Relaxed structures from a DFT study of Zn on Ga's site in InGaZnO4 (P2/m)

They can include metastable forms and reference structures, such as a clean host or a free molecule. Learned potentials proposed many of the starting structures, and made any amorphous part.

A periodic cell (Ga23In24O96Zn25, charge -1), relaxed in DD-r2SCAN (24.7% exact exchange):
168
Lattice="-9.4467 3.2725 -8.5453 -1.9887 -9.8174 8.5453 -7.7065 6.545 8.5453" pbc="T T T"
O -11.385 4.915 -5.387
O -8.55 3.273 -5.266
In -10.446 0.008 -4.271
In -7.586 1.637 -4.277
In -10.446 3.267 -4.269
O -6.625 0.001 -3.28
O -12.339 3.292 -3.257
O -9.502 -1.632 -3.156
O -9.48 1.636 -3.136
Zn -12.368 0.003 -1.296
Zn -6.651 0.005 -1.306
Zn -12.365 3.278 -1.294
Zn -6.656 3.274 -1.304
Zn -12.366 6.545 -1.306
Ga -9.497 -1.636 -1.229
Ga -9.495 1.64 -1.219
Ga -3.79 1.648 -1.239
Ga -9.498 4.906 -1.224
Ga -15.212 8.182 -1.231
O -4.7 0.031 -1.069
O -10.4 -3.271 -1.031
O -10.399 0.001 -1.017
O -10.4 3.273 -1.026
O -7.665 -1.636 -0.924
O -13.386 1.641 -0.915
O -7.665 1.64 -0.907
O -13.38 4.913 -0.917
O -3.854 -1.639 0.829
O -9.477 -4.906 0.916
O -9.481 -1.639 0.922
O -9.487 1.643 0.928
O -3.764 1.642 0.922
O -15.197 4.905 0.914
O -9.485 4.91 0.919
O -15.203 8.181 0.918
O -12.468 -3.254 1.027
O -6.752 -3.279 1.026
O -12.468 0.006 1.03
O -6.756 0.002 1.034
O -0.982 0.091 0.956
O -12.461 3.275 1.03
O -6.756 3.278 1.04
O -12.461 6.546 1.032
Ga -7.651 -4.91 1.22
Ga -13.376 -1.63 1.219
Ga -7.645 -1.64 1.219
Zn -1.925 -1.637 1.233
Ga -13.373 1.642 1.222
Ga -7.653 1.636 1.23
Ga -13.37 4.912 1.224
Zn -10.509 -6.542 1.301
Zn -10.502 -3.278 1.294
Zn -4.773 -3.269 1.292
Zn -10.497 -0.001 1.297
Zn -4.773 -0.008 1.292
Zn -10.497 3.279 1.331
Zn -16.229 6.542 1.297
O -7.649 -1.643 3.15
O -13.377 1.64 3.148
O -13.38 4.91 3.149
O -7.654 -4.909 3.152
O -13.375 -1.634 3.151
O -1.931 -1.635 3.242
O -7.654 1.633 3.157
O -7.669 4.909 3.18
O -13.375 8.179 3.151
O -10.541 -3.276 3.27
O -4.82 -3.272 3.271
O -10.537 -0.003 3.268
O -4.818 -0.004 3.27
O -16.266 3.277 3.262
O -10.535 3.282 3.298
O -4.83 3.272 3.273
O -16.262 6.548 3.274
O -10.535 6.532 3.3
In -6.713 -6.545 4.259
In -9.572 -4.912 4.271
In -3.851 -4.908 4.261
In -12.431 -3.276 4.269
In -6.706 -3.273 4.265
In -15.293 -1.635 4.263
In -9.569 -1.642 4.262
In -3.836 -1.636 4.274
In -12.432 -0.003 4.258
In -6.704 -0.004 4.261
In -15.295 1.639 4.261
In -9.569 1.633 4.286
In -3.852 1.636 4.265
In -12.435 3.275 4.281
In -6.716 3.27 4.287
In -15.295 4.913 4.261
In -12.435 6.543 4.282
In -9.581 4.907 4.374
O -8.597 -6.545 5.268
O -2.88 -6.535 5.264
O -14.32 -3.266 5.266
O -8.597 -3.277 5.264
O -2.892 -3.291 5.288
O -14.321 0.002 5.259
O -8.591 -0.019 5.259
O -8.588 3.245 5.29
O -14.336 3.273 5.257
O -5.782 -8.165 5.373
O -11.487 -4.91 5.389
O -5.771 -4.909 5.386
O -11.487 -1.64 5.38
O -5.764 -1.64 5.388
O -17.201 1.65 5.381
O -11.5 1.617 5.368
O -5.762 1.625 5.384
O -11.536 4.908 5.391
Zn -2.923 -6.533 7.236
Zn -8.644 -3.283 7.238
Zn -14.36 -0.002 7.233
Zn -8.642 -0.017 7.233
Zn -14.357 3.269 7.234
Ga -5.774 -4.906 7.313
Ga -11.49 -1.646 7.312
Ga -5.77 -1.635 7.314
Ga -17.203 1.636 7.313
Ga -11.496 1.622 7.302
Ga -5.766 1.638 7.315
Zn -8.649 3.263 7.306
Zn -8.649 6.553 7.308
Ga -11.5 4.907 7.365
O -6.683 -6.533 7.519
O -12.391 -3.278 7.507
O -6.676 -3.27 7.514
O -18.085 0.001 7.485
O -12.398 -0.016 7.511
O -6.672 -0.001 7.512
O -12.406 3.239 7.469
O -6.649 3.273 7.485
O -9.666 4.908 7.47
O -3.959 -8.141 7.583
O -9.658 -4.913 7.618
O -3.947 -4.9 7.629
O -9.661 -1.653 7.616
O -15.367 -1.638 7.624
O -15.371 1.633 7.614
O -9.676 1.593 7.575
O -5.762 -4.904 9.471
O -11.479 -1.648 9.466
O -5.76 -1.635 9.464
O -11.47 1.628 9.461
O -8.69 3.18 9.495
O -8.747 -3.282 9.578
O -14.456 -0.001 9.576
O -8.745 -0.022 9.566
Ga -3.916 -8.172 9.765
Zn -6.773 -6.548 9.844
Ga -9.65 -4.912 9.803
Zn -6.779 -3.269 9.845
Ga -15.363 -1.637 9.767
Ga -9.649 -1.647 9.775
Zn -12.486 -0.002 9.84
Zn -6.78 0.007 9.834
Ga -9.635 1.626 9.762
Zn -12.488 -3.279 9.878
O -9.647 -1.638 11.701
O -9.644 1.635 11.698
O -6.822 -3.268 11.817
O -12.527 -0.003 11.814
In -8.708 -3.271 12.833
In -11.561 -1.637 12.834
In -8.704 0.005 12.808
O -10.579 -3.249 13.838
O -7.746 -4.908 13.926

A periodic cell (Ga23In24O96Zn25, charge -1), relaxed in r2SCAN:
168
Lattice="-9.5138 3.2959 -8.5977 -2.0024 -9.8877 8.5977 -7.7605 6.5918 8.5977" pbc="T T T"
O -11.465 4.949 -5.424
O -8.61 3.296 -5.306
In -10.52 0.008 -4.298
In -7.639 1.648 -4.302
In -10.52 3.29 -4.295
O -6.671 0.001 -3.293
O -12.426 3.316 -3.271
O -9.568 -1.644 -3.173
O -9.547 1.648 -3.153
Zn -12.456 0.003 -1.301
Zn -6.698 0.005 -1.31
Zn -12.453 3.301 -1.299
Zn -6.703 3.298 -1.309
Zn -12.454 6.592 -1.311
Ga -9.564 -1.648 -1.233
Ga -9.563 1.652 -1.222
Ga -3.818 1.659 -1.242
Ga -9.567 4.942 -1.228
Ga -15.32 8.24 -1.235
O -4.737 0.03 -1.07
O -10.479 -3.294 -1.033
O -10.478 0.001 -1.018
O -10.479 3.297 -1.026
O -7.716 -1.648 -0.928
O -13.478 1.653 -0.918
O -7.715 1.652 -0.91
O -13.472 4.948 -0.92
O -3.879 -1.651 0.837
O -9.547 -4.942 0.919
O -9.55 -1.652 0.924
O -9.557 1.655 0.931
O -3.793 1.652 0.925
O -15.308 4.941 0.917
O -9.556 4.946 0.923
O -15.315 8.24 0.921
O -12.55 -3.278 1.028
O -6.793 -3.302 1.026
O -12.551 0.005 1.031
O -6.797 0.002 1.035
O -0.986 0.087 0.958
O -12.544 3.299 1.031
O -6.798 3.301 1.042
O -12.544 6.594 1.033
Ga -7.704 -4.945 1.224
Ga -7.698 -1.652 1.222
Ga -13.469 -1.642 1.223
Zn -1.938 -1.649 1.239
Ga -7.706 1.648 1.234
Ga -13.467 1.654 1.225
Ga -13.464 4.947 1.228
Zn -10.585 -6.589 1.306
Zn -10.576 -3.302 1.298
Zn -4.805 -3.291 1.298
Zn -10.57 -0.001 1.301
Zn -4.805 -0.01 1.297
Zn -10.57 3.302 1.335
Zn -16.345 6.589 1.302
O -7.709 -4.944 3.169
O -7.704 -1.655 3.166
O -13.47 -1.646 3.167
O -7.708 1.645 3.174
O -13.472 1.652 3.164
O -13.474 4.945 3.165
O -7.724 4.944 3.196
O -13.47 8.237 3.167
O -10.615 -3.3 3.283
O -4.854 -3.296 3.285
O -1.945 -1.647 3.254
O -10.611 -0.003 3.281
O -4.852 -0.004 3.283
O -16.38 3.301 3.275
O -10.608 3.306 3.311
O -4.864 3.296 3.286
O -16.376 6.595 3.287
O -10.609 6.579 3.312
In -6.76 -6.591 4.285
In -9.639 -4.948 4.297
In -3.878 -4.943 4.288
In -12.519 -3.3 4.295
In -6.753 -3.297 4.292
In -9.636 -1.653 4.288
In -15.4 -1.647 4.289
In -3.863 -1.648 4.3
In -12.519 -0.003 4.284
In -6.752 -0.004 4.287
In -9.637 1.645 4.312
In -3.879 1.648 4.291
In -15.402 1.651 4.288
In -12.523 3.298 4.306
In -6.763 3.294 4.312
In -15.403 4.948 4.288
In -12.523 6.59 4.307
In -9.648 4.942 4.398
O -8.658 -6.592 5.308
O -2.9 -6.583 5.304
O -14.421 -3.289 5.305
O -8.658 -3.3 5.303
O -2.913 -3.314 5.327
O -14.422 0.002 5.298
O -8.652 -0.018 5.298
O -14.437 3.297 5.297
O -8.649 3.268 5.331
O -5.822 -8.224 5.409
O -11.567 -4.946 5.425
O -5.811 -4.945 5.422
O -11.568 -1.652 5.416
O -5.803 -1.652 5.424
O -11.58 1.629 5.404
O -5.802 1.637 5.42
O -17.322 1.662 5.417
O -11.616 4.943 5.427
Zn -2.943 -6.58 7.284
Zn -8.705 -3.306 7.286
Zn -14.461 -0.002 7.28
Zn -8.703 -0.016 7.281
Zn -14.458 3.293 7.282
Ga -5.816 -4.941 7.362
Ga -11.573 -1.657 7.362
Ga -5.812 -1.646 7.363
Ga -17.325 1.647 7.362
Ga -11.578 1.634 7.351
Ga -5.807 1.651 7.364
Zn -8.711 3.288 7.352
Ga -11.58 4.942 7.411
Zn -8.711 6.599 7.355
O -18.218 0 7.535
O -12.497 3.263 7.52
O -6.702 3.297 7.535
O -9.731 4.944 7.522
O -3.984 -8.2 7.634
O -6.735 -6.58 7.571
O -12.484 -3.302 7.558
O -6.729 -3.293 7.566
O -12.491 -0.016 7.562
O -6.725 0 7.563
O -9.741 1.605 7.626
O -9.723 -4.948 7.669
O -3.971 -4.935 7.678
O -9.726 -1.664 7.666
O -15.472 -1.649 7.673
O -15.476 1.645 7.663
O -5.805 -4.939 9.526
O -11.562 -1.659 9.521
O -5.803 -1.647 9.519
O -11.554 1.641 9.516
O -8.749 3.207 9.55
O -8.802 -3.305 9.632
O -14.553 -0.001 9.629
O -8.801 -0.022 9.62
Ga -3.942 -8.232 9.82
Ga -9.715 -1.658 9.831
Ga -15.47 -1.649 9.823
Ga -9.701 1.639 9.817
Zn -6.82 -6.596 9.901
Ga -9.717 -4.947 9.857
Zn -12.576 -3.302 9.935
Zn -6.826 -3.293 9.903
Zn -12.574 -0.001 9.898
Zn -6.827 0.007 9.892
O -9.716 -1.65 11.77
O -9.712 1.647 11.766
O -6.869 -3.292 11.882
O -12.614 -0.003 11.88
In -8.769 -3.294 12.911
In -11.642 -1.649 12.912
In -8.765 0.005 12.886
O -10.653 -3.272 13.931
O -7.8 -4.943 14.014

A periodic cell (Ga23In24O96Zn25, charge +1, net moment 2 μB), relaxed in HSEsol:
168
Lattice="-9.4319 3.2695 -8.5301 -1.9852 -9.8084 8.5301 -7.6937 6.5389 8.5301" pbc="T T T"
O -11.367 4.921 -5.381
O -8.528 3.269 -5.259
In -10.42 -0.003 -4.276
In -7.569 1.638 -4.253
In -10.422 3.273 -4.286
O -12.336 3.268 -3.318
O -6.58 0.001 -3.237
O -9.491 1.635 -3.159
O -9.482 -1.634 -3.143
Zn -12.356 0.009 -1.333
Zn -6.673 0.016 -1.292
Zn -12.358 3.269 -1.341
Zn -6.646 3.282 -1.299
Zn -12.355 6.535 -1.305
Ga -9.499 -1.631 -1.216
Ga -9.503 1.639 -1.23
Ga -3.766 1.696 -1.237
Ga -9.49 4.9 -1.228
Ga -15.201 8.164 -1.218
O -10.392 -3.269 -1.021
O -10.405 0.003 -1.04
O -10.409 3.271 -1.042
O -7.657 -1.633 -0.903
O -4.726 0.101 -0.879
O -13.357 1.64 -0.938
O -7.669 1.65 -0.916
O -13.358 4.896 -0.927
O -9.481 -4.899 0.922
O -9.483 -1.623 0.913
O -9.485 1.635 0.908
O -3.772 1.667 0.936
O -15.189 4.887 0.9
O -9.476 4.895 0.908
O -15.193 8.16 0.915
O -6.737 -3.27 1.02
O -12.449 -3.25 1.02
O -3.784 -1.633 0.97
O -12.45 0.011 1.028
O -6.739 0.01 1.013
O -12.45 3.266 1.035
O -6.737 3.278 1.012
O -12.449 6.527 1.033
O -1.021 0.026 1.056
Ga -7.65 -4.919 1.222
Zn -4.776 -3.293 1.227
Ga -13.352 -1.618 1.224
Ga -7.652 -1.63 1.219
Ga -1.903 -1.638 1.186
Zn -4.778 0.025 1.222
Ga -13.355 1.638 1.219
Ga -7.654 1.654 1.217
Ga -13.358 4.895 1.209
Zn -10.48 -6.543 1.301
Zn -10.489 -3.263 1.303
Zn -10.498 0.009 1.304
Zn -10.494 3.269 1.292
Zn -16.181 6.52 1.313
O -7.64 -4.904 3.145
O -7.641 -1.63 3.138
O -1.917 -1.639 3.129
O -7.643 1.639 3.142
O -13.379 4.901 3.146
O -4.81 -3.283 3.169
O -13.357 -1.627 3.154
O -4.812 0.01 3.164
O -13.361 1.638 3.158
O -7.649 4.903 3.153
O -13.357 8.169 3.153
O -10.526 -3.263 3.268
O -10.531 0.009 3.275
O -16.218 3.267 3.291
O -10.521 3.263 3.263
O -4.822 3.283 3.26
O -16.211 6.534 3.286
O -10.519 6.537 3.263
In -3.838 -4.924 4.244
In -6.705 -3.269 4.242
In -3.831 -1.635 4.189
In -6.705 0.003 4.242
In -3.842 1.653 4.235
In -12.413 3.273 4.233
In -12.413 6.531 4.231
In -6.705 -6.541 4.26
In -9.559 -4.9 4.265
In -12.41 -3.261 4.269
In -15.266 -1.628 4.272
In -9.561 -1.631 4.267
In -12.416 0.002 4.265
In -15.263 1.631 4.285
In -9.556 1.637 4.265
In -6.705 3.273 4.269
In -15.261 4.902 4.29
In -9.561 4.9 4.269
O -8.582 -3.265 5.25
O -2.902 -3.268 5.218
O -8.58 -6.536 5.265
O -2.883 -6.549 5.266
O -5.744 -4.886 5.345
O -14.3 -3.266 5.258
O -5.726 -1.633 5.311
O -14.292 0.003 5.277
O -8.585 0.001 5.254
O -5.744 1.615 5.342
O -14.275 3.27 5.298
O -8.594 3.263 5.269
O -11.495 4.902 5.344
O -5.772 -8.191 5.389
O -11.473 -4.905 5.372
O -11.469 -1.629 5.383
O -17.175 1.63 5.392
O -11.48 1.65 5.396
Zn -2.917 -6.529 7.235
Zn -8.624 -3.268 7.222
Zn -14.34 -0.012 7.241
Zn -8.616 -0.012 7.227
Zn -14.364 3.257 7.243
Zn -8.623 3.26 7.24
Zn -8.629 6.535 7.243
Ga -5.752 -4.872 7.289
Ga -11.465 -1.656 7.311
Ga -5.749 -1.628 7.27
Ga -17.189 1.629 7.32
Ga -11.457 1.575 7.298
Ga -5.756 1.623 7.289
Zn -11.448 4.902 7.288
O -6.662 -6.498 7.495
O -12.382 -3.277 7.504
O -6.66 -3.248 7.46
O -18.084 -0.005 7.513
O -12.377 -0.028 7.529
O -6.658 -0.009 7.458
O -6.658 3.25 7.481
O -3.932 -8.166 7.63
O -9.642 -4.895 7.606
O -3.924 -4.89 7.599
O -15.351 -1.644 7.621
O -9.633 -1.637 7.613
O -15.354 1.623 7.631
O -9.638 1.618 7.635
O -12.418 3.166 7.659
O -9.554 4.895 7.706
O -5.751 -4.88 9.433
O -5.751 -1.632 9.433
O -11.45 -1.652 9.452
O -11.455 1.608 9.485
O -8.711 -3.274 9.553
O -14.434 -0.013 9.56
O -8.704 -0.016 9.562
O -8.702 3.239 9.592
Ga -15.344 -1.649 9.747
Ga -3.904 -8.158 9.756
Zn -6.773 -6.496 9.829
Ga -9.631 -4.898 9.752
Zn -12.472 -3.282 9.822
Zn -6.758 -3.254 9.843
Ga -9.617 -1.645 9.759
Zn -12.48 -0.036 9.832
Ga -9.602 1.617 9.765
Zn -6.751 -0.01 9.851
O -9.623 -1.642 11.69
O -9.62 1.615 11.691
O -6.8 -3.264 11.809
O -12.513 -0.019 11.8
In -8.689 -3.275 12.805
In -11.536 -1.647 12.798
In -8.681 -0.011 12.812
O -10.58 -3.278 13.805
O -7.747 -4.907 13.911

A periodic cell (Ga23In24O96Zn25, net moment 1 μB), relaxed in HSEsol:
168
Lattice="-9.4319 3.2695 -8.5301 -1.9852 -9.8084 8.5301 -7.6937 6.5389 8.5301" pbc="T T T"
O -11.359 4.892 -5.387
O -8.549 3.272 -5.265
In -7.576 1.639 -4.277
In -10.425 0.002 -4.229
In -10.423 3.27 -4.23
O -6.612 0 -3.284
O -12.322 3.292 -3.247
O -9.482 -1.638 -3.149
O -9.46 1.637 -3.126
Zn -12.351 0.003 -1.285
Zn -6.672 0.017 -1.319
Zn -12.346 3.273 -1.286
Zn -6.648 3.276 -1.31
Zn -12.344 6.536 -1.313
Ga -9.486 -1.632 -1.219
Ga -9.482 1.639 -1.205
Ga -3.793 1.655 -1.239
Ga -9.483 4.905 -1.218
Ga -15.179 8.171 -1.225
O -4.723 0.036 -1.058
O -10.391 -3.267 -1.028
O -10.388 0.003 -1.023
O -10.388 3.273 -1.02
O -7.65 -1.628 -0.918
O -13.362 1.64 -0.913
O -7.649 1.647 -0.898
O -13.351 4.909 -0.908
O -3.766 -1.634 0.767
O -9.466 -4.902 0.907
O -9.47 -1.635 0.912
O -0.988 0.059 0.904
O -9.473 1.635 0.922
O -3.76 1.637 0.901
O -15.178 4.901 0.914
O -9.474 4.905 0.928
O -15.186 8.173 0.902
O -12.444 -3.261 1.02
O -6.727 -3.266 1.021
O -12.443 0.002 1.024
O -6.731 0.004 1.041
O -12.44 3.269 1.03
O -6.737 3.274 1.041
O -12.44 6.541 1.036
Ga -7.634 -4.9 1.214
Ga -13.354 -1.633 1.214
Ga -7.634 -1.633 1.217
Ga -13.352 1.636 1.218
Ga -7.637 1.638 1.231
Ga -13.346 4.907 1.217
Zn -10.486 -6.534 1.3
Zn -10.484 -3.272 1.291
Zn -4.755 -3.259 1.279
Zn -1.887 -1.635 1.32
Zn -10.482 -0.002 1.304
Zn -4.755 -0.007 1.278
Zn -10.481 3.27 1.311
Zn -16.197 6.535 1.299
O -7.641 -4.899 3.143
O -13.353 -1.637 3.144
O -7.641 -1.637 3.145
O -13.357 1.633 3.144
O -13.349 4.904 3.148
O -13.359 8.179 3.141
O -4.801 -3.251 3.246
O -4.799 -0.018 3.246
O -7.65 1.646 3.166
O -7.651 4.903 3.173
O -10.524 -3.271 3.261
O -1.925 -1.634 3.256
O -10.521 0 3.269
O -16.239 3.271 3.256
O -10.519 3.268 3.282
O -4.821 3.264 3.266
O -16.247 6.543 3.264
O -10.519 6.538 3.28
In -6.704 -6.533 4.249
In -3.846 -4.899 4.245
In -6.693 -0.004 4.244
In -3.843 1.631 4.247
In -15.271 4.906 4.247
In -9.555 -4.904 4.256
In -12.409 -3.274 4.254
In -6.694 -3.267 4.25
In -15.264 -1.637 4.252
In -9.554 -1.639 4.259
In -3.837 -1.634 4.295
In -12.413 -0.006 4.255
In -15.27 1.634 4.253
In -9.558 1.631 4.287
In -12.418 3.264 4.258
In -6.702 3.267 4.286
In -9.559 4.903 4.271
In -12.419 6.546 4.251
O -14.308 3.273 5.245
O -8.588 -6.537 5.252
O -2.875 -6.53 5.25
O -14.293 -3.271 5.25
O -8.582 -3.273 5.252
O -2.892 -3.291 5.283
O -14.299 -0.001 5.252
O -8.576 -0.011 5.252
O -8.597 3.278 5.304
O -5.776 -8.165 5.362
O -11.464 -4.9 5.382
O -5.757 -4.898 5.366
O -11.468 -1.64 5.373
O -5.757 -1.636 5.376
O -17.178 1.646 5.372
O -11.481 1.627 5.364
O -5.751 1.618 5.368
O -11.488 4.906 5.383
Zn -2.917 -6.513 7.218
Zn -8.628 -3.28 7.22
Zn -14.336 -0.004 7.219
Zn -8.625 -0.033 7.219
Zn -14.362 3.265 7.212
Ga -5.767 -4.897 7.297
Ga -11.471 -1.644 7.303
Ga -5.763 -1.637 7.307
Ga -17.171 1.641 7.303
Ga -11.484 1.615 7.293
Ga -5.747 1.624 7.3
Zn -8.593 3.188 7.283
Ga -11.589 4.906 7.301
Zn -8.595 6.616 7.285
O -6.68 -6.523 7.498
O -12.376 -3.275 7.506
O -6.672 -3.268 7.5
O -18.053 0.001 7.469
O -12.383 -0.016 7.5
O -6.666 -0.002 7.504
O -12.412 3.235 7.468
O -6.633 3.261 7.468
O -9.679 4.902 7.452
O -3.952 -8.127 7.566
O -9.638 -4.906 7.619
O -3.938 -4.896 7.62
O -9.64 -1.654 7.611
O -15.332 -1.64 7.614
O -15.342 1.63 7.607
O -9.657 1.582 7.57
O -5.757 -4.902 9.448
O -11.461 -1.638 9.446
O -5.754 -1.638 9.443
O -11.455 1.636 9.431
O -8.683 3.21 9.432
O -8.725 -3.276 9.566
O -14.428 0.002 9.554
O -8.728 -0.018 9.56
Ga -3.908 -8.17 9.744
Ga -15.335 -1.633 9.742
Ga -9.618 1.629 9.743
Zn -6.761 -6.54 9.827
Ga -9.627 -4.906 9.768
Zn -12.469 -3.268 9.837
Zn -6.766 -3.27 9.831
Ga -9.632 -1.646 9.76
Zn -12.467 0.001 9.823
Zn -6.765 0.001 9.817
O -9.641 -1.65 11.696
O -9.622 1.649 11.672
O -6.811 -3.27 11.799
O -12.506 0 11.792
In -8.691 -3.271 12.818
In -11.546 -1.633 12.814
In -8.689 0.004 12.781
O -10.586 -3.282 13.836
O -7.735 -4.907 13.903

A periodic cell (Ga23In24O96Zn25, charge -1), relaxed in HSEsol:
168
Lattice="-9.4319 3.2695 -8.5301 -1.9852 -9.8084 8.5301 -7.6937 6.5389 8.5301" pbc="T T T"
O -11.367 4.91 -5.377
O -8.536 3.27 -5.258
In -10.43 0.008 -4.264
In -7.574 1.635 -4.269
In -10.429 3.263 -4.261
O -6.615 0.001 -3.273
O -12.32 3.289 -3.251
O -9.486 -1.631 -3.153
O -9.464 1.634 -3.132
Zn -12.349 0.003 -1.295
Zn -6.641 0.005 -1.304
Zn -12.346 3.275 -1.292
Zn -6.646 3.271 -1.302
Zn -12.347 6.539 -1.304
Ga -9.483 -1.634 -1.225
Ga -9.481 1.638 -1.214
Ga -3.785 1.646 -1.234
Ga -9.485 4.902 -1.219
Ga -15.188 8.174 -1.227
O -4.696 0.029 -1.066
O -10.389 -3.268 -1.029
O -10.387 0.001 -1.015
O -10.388 3.27 -1.022
O -7.649 -1.635 -0.919
O -13.36 1.639 -0.909
O -7.648 1.638 -0.902
O -13.355 4.908 -0.911
O -3.846 -1.638 0.828
O -9.466 -4.902 0.91
O -9.469 -1.638 0.915
O -9.476 1.642 0.922
O -3.762 1.639 0.916
O -15.177 4.901 0.908
O -9.475 4.906 0.914
O -15.184 8.174 0.912
O -12.443 -3.253 1.025
O -6.736 -3.276 1.023
O -12.443 0.005 1.027
O -6.74 0.002 1.031
O -0.979 0.084 0.953
O -12.437 3.272 1.028
O -6.74 3.274 1.038
O -12.437 6.541 1.03
Ga -7.638 -4.905 1.216
Ga -13.353 -1.629 1.215
Ga -7.632 -1.638 1.215
Zn -1.922 -1.635 1.233
Ga -13.351 1.64 1.218
Ga -7.64 1.635 1.226
Ga -13.348 4.907 1.22
Zn -10.493 -6.536 1.299
Zn -10.485 -3.275 1.292
Zn -4.764 -3.264 1.29
Zn -10.479 -0.001 1.295
Zn -4.764 -0.01 1.29
Zn -10.479 3.276 1.329
Zn -16.204 6.536 1.295
O -7.643 -4.905 3.148
O -13.354 -1.633 3.146
O -7.638 -1.642 3.146
O -13.356 1.638 3.144
O -13.359 4.905 3.144
O -13.354 8.171 3.147
O -1.928 -1.633 3.236
O -7.642 1.631 3.153
O -7.657 4.904 3.175
O -10.523 -3.273 3.263
O -4.812 -3.269 3.265
O -10.519 -0.003 3.262
O -4.81 -0.004 3.263
O -16.239 3.274 3.255
O -10.517 3.279 3.292
O -4.821 3.269 3.266
O -16.235 6.542 3.267
O -10.517 6.526 3.293
In -6.702 -6.539 4.252
In -9.556 -4.908 4.263
In -3.845 -4.903 4.253
In -12.411 -3.274 4.261
In -6.695 -3.271 4.258
In -15.268 -1.634 4.256
In -9.553 -1.64 4.255
In -3.83 -1.635 4.266
In -12.411 -0.003 4.251
In -6.694 -0.004 4.254
In -15.27 1.638 4.254
In -9.554 1.632 4.278
In -3.845 1.635 4.256
In -12.415 3.272 4.272
In -6.705 3.267 4.279
In -15.27 4.908 4.254
In -12.415 6.537 4.273
In -9.565 4.903 4.366
O -14.313 3.27 5.249
O -8.584 -6.539 5.26
O -2.876 -6.53 5.255
O -14.297 -3.263 5.258
O -8.583 -3.274 5.256
O -2.888 -3.288 5.279
O -14.298 0.002 5.251
O -8.578 -0.018 5.251
O -8.575 3.242 5.282
O -5.771 -8.158 5.363
O -11.468 -4.906 5.378
O -5.761 -4.905 5.375
O -11.468 -1.639 5.37
O -5.753 -1.639 5.377
O -17.173 1.648 5.37
O -11.48 1.616 5.358
O -5.752 1.624 5.373
O -11.517 4.904 5.378
Zn -2.918 -6.527 7.222
Zn -8.63 -3.28 7.225
Zn -14.337 -0.002 7.22
Zn -8.628 -0.016 7.22
Zn -14.334 3.266 7.221
Ga -5.766 -4.902 7.302
Ga -11.473 -1.644 7.302
Ga -5.761 -1.633 7.303
Ga -17.176 1.634 7.302
Ga -11.479 1.621 7.292
Ga -5.757 1.637 7.304
Zn -8.636 3.262 7.293
Zn -8.636 6.546 7.295
Ga -11.481 4.903 7.35
O -6.676 -6.528 7.507
O -12.376 -3.275 7.495
O -6.67 -3.267 7.502
O -18.061 0.001 7.472
O -12.383 -0.016 7.499
O -6.666 0 7.499
O -12.39 3.238 7.457
O -6.643 3.27 7.472
O -9.647 4.904 7.456
O -3.948 -8.134 7.576
O -9.638 -4.908 7.611
O -3.935 -4.896 7.619
O -9.641 -1.651 7.608
O -15.338 -1.636 7.614
O -15.342 1.632 7.605
O -9.656 1.593 7.569
O -5.756 -4.9 9.449
O -11.464 -1.645 9.445
O -5.754 -1.634 9.443
O -11.457 1.628 9.439
O -8.726 -0.021 9.548
O -8.674 3.184 9.477
O -8.727 -3.279 9.56
O -14.428 -0.001 9.558
Ga -3.908 -8.167 9.744
Ga -15.337 -1.635 9.748
Ga -9.618 1.627 9.74
Zn -6.761 -6.543 9.827
Ga -9.633 -4.907 9.782
Zn -6.767 -3.267 9.828
Ga -9.632 -1.644 9.755
Zn -12.465 -0.001 9.823
Zn -6.768 0.006 9.817
Zn -12.467 -3.275 9.86
O -9.632 -1.636 11.681
O -9.629 1.634 11.677
O -6.809 -3.265 11.795
O -12.506 -0.003 11.792
In -8.693 -3.268 12.81
In -11.542 -1.636 12.81
In -8.69 0.005 12.784
O -10.562 -3.245 13.814
O -7.732 -4.903 13.9
